Relaxed structures from a DFT study of interstitial O at the coherent twin boundary on (112) in Nb (Im-3m)

They can include metastable forms and reference structures, such as a clean host or a free molecule. Learned potentials proposed many of the starting structures, and made any amorphous part.

A guest at one site (Nb156O), relaxed in r2SCAN with the slip held:
157
Lattice="0 -9.3442 0 8.5832 4.6721 0 0 0 35.1298" pbc="T T T"
Nb 0.487 -6.991 0.657
Nb 3.348 -6.991 0.657
Nb 0.488 -2.318 0.656
Nb 3.349 -2.318 0.656
Nb 6.21 -2.318 0.657
Nb 6.21 2.354 0.657
Nb 5.265 -4.65 1.999
Nb 8.126 -4.65 2
Nb 2.404 -4.65 1.998
Nb 2.404 0.021 1.999
Nb 5.265 0.022 2
Nb 8.126 0.023 1.999
Nb 1.453 -6.986 3.349
Nb 1.453 -2.315 3.349
Nb 4.314 -6.986 3.35
Nb 4.314 -2.315 3.35
Nb 7.175 -2.314 3.351
Nb 7.175 2.358 3.35
Nb 0.505 -4.652 4.7
Nb 3.366 -4.652 4.701
Nb 6.227 -4.652 4.701
Nb 0.506 0.019 4.701
Nb 3.366 0.018 4.701
Nb 6.226 0.018 4.701
Nb 2.398 -6.992 6.041
Nb 2.397 -2.321 6.044
Nb 5.259 -2.323 6.044
Nb 8.12 -2.32 6.042
Nb 5.259 2.352 6.041
Nb 8.118 2.352 6.042
Nb 1.461 -4.664 7.367
Nb 4.322 -4.662 7.367
Nb 7.183 -4.662 7.368
Nb 1.461 0.008 7.367
Nb 4.321 0.005 7.366
Nb 7.182 0.005 7.366
Nb 0.636 -7.012 8.739
Nb 3.495 -7.008 8.738
Nb 0.627 -2.34 8.738
Nb 3.488 -2.341 8.743
Nb 6.355 -2.342 8.745
Nb 6.354 2.333 8.736
Nb 2.096 -4.684 10.099
Nb 4.958 -4.683 10.104
Nb 7.823 -4.688 10.104
Nb 2.097 -0.009 10.098
Nb 4.955 -0.012 10.097
Nb 7.82 -0.02 10.098
Nb 0.077 -7.025 11.489
Nb 2.936 -7.016 11.484
Nb 0.073 -2.354 11.482
Nb 5.799 -2.353 11.484
Nb 2.935 -2.345 11.492
Nb 5.796 2.322 11.472
Nb 1.004 -4.674 12.799
Nb 3.875 -4.671 12.81
Nb 6.748 -4.685 12.807
Nb 1.02 0.005 12.803
Nb 3.869 0.011 12.797
Nb 6.725 -0.006 12.797
Nb 1.98 -2.296 14.139
Nb 4.861 -2.311 14.129
Nb 4.818 2.359 14.139
Nb 7.691 2.353 14.13
Nb 1.95 -6.971 14.169
Nb 7.707 -2.311 14.166
Nb 0.066 -9.281 15.51
Nb 0.02 -4.583 15.48
Nb 2.92 -4.592 15.461
Nb 5.784 -4.636 15.5
Nb 2.895 0.103 15.496
Nb 5.738 0.066 15.502
Nb 0.988 -2.196 16.832
Nb 3.866 -2.222 16.833
Nb 6.666 2.453 16.825
Nb 3.789 -6.9 16.876
Nb 6.664 -2.281 16.863
Nb 0.904 -6.836 16.974
Nb 2.058 -4.374 18.093
Nb 7.594 -4.661 18.228
Nb 4.806 -4.628 18.227
Nb 1.903 0.105 18.244
Nb 4.687 0.092 18.23
Nb 7.49 0.146 18.173
O 0.505 -5.488 18.883
Nb 2.851 -6.982 19.61
Nb 2.864 -2.268 19.589
Nb 5.634 -2.338 19.595
Nb 5.681 2.33 19.582
Nb 8.549 2.419 19.583
Nb 8.343 -2.529 19.726
Nb 0.884 -4.671 20.871
Nb 3.754 -4.705 20.938
Nb 6.613 -4.748 20.989
Nb 0.938 -0.066 20.995
Nb 3.802 -0.007 20.962
Nb 6.604 -0.014 20.979
Nb 1.873 -7.056 22.295
Nb 1.903 -2.371 22.315
Nb 4.749 -2.407 22.31
Nb 7.582 -2.403 22.35
Nb 4.751 2.284 22.304
Nb 7.633 2.263 22.322
Nb 2.865 -4.742 23.634
Nb 5.727 -4.765 23.664
Nb 0.026 -4.732 23.651
Nb 0.026 -0.084 23.662
Nb 2.896 -0.066 23.655
Nb 5.747 -0.062 23.652
Nb 0.988 -7.081 24.967
Nb 3.838 -7.082 24.963
Nb 0.992 -2.404 24.977
Nb 3.848 -2.413 24.966
Nb 6.709 -2.42 24.965
Nb 6.709 2.257 24.979
Nb 1.845 -4.737 26.337
Nb 4.712 -4.741 26.341
Nb 7.579 -4.741 26.348
Nb 4.704 -0.063 26.345
Nb 7.568 -0.059 26.346
Nb 1.85 -0.064 26.351
Nb 0.404 -7.056 27.707
Nb 3.261 -7.056 27.705
Nb 0.398 -2.39 27.709
Nb 3.262 -2.391 27.697
Nb 6.127 -2.386 27.7
Nb 6.119 2.287 27.711
Nb 2.408 -4.706 29.084
Nb 5.271 -4.7 29.085
Nb 8.132 -4.703 29.088
Nb 2.412 -0.033 29.086
Nb 5.27 -0.034 29.084
Nb 8.128 -0.033 29.087
Nb 1.463 -7.026 30.405
Nb 1.463 -2.356 30.404
Nb 4.323 -2.355 30.4
Nb 7.185 -2.354 30.404
Nb 4.325 2.318 30.406
Nb 7.185 2.318 30.408
Nb 0.487 -4.68 31.744
Nb 3.348 -4.681 31.743
Nb 6.208 -4.68 31.743
Nb 0.488 -0.008 31.744
Nb 3.349 -0.009 31.743
Nb 6.208 -0.009 31.744
Nb 2.387 -7.008 33.093
Nb 2.388 -2.336 33.092
Nb 5.249 -2.336 33.094
Nb 8.109 -2.335 33.095
Nb 5.248 2.337 33.095
Nb 8.11 2.337 33.094
Nb 1.432 -4.662 34.445
Nb 4.292 -4.663 34.445
Nb 7.153 -4.662 34.444
Nb 1.431 0.01 34.444
Nb 4.292 0.009 34.444
Nb 7.154 0.01 34.445
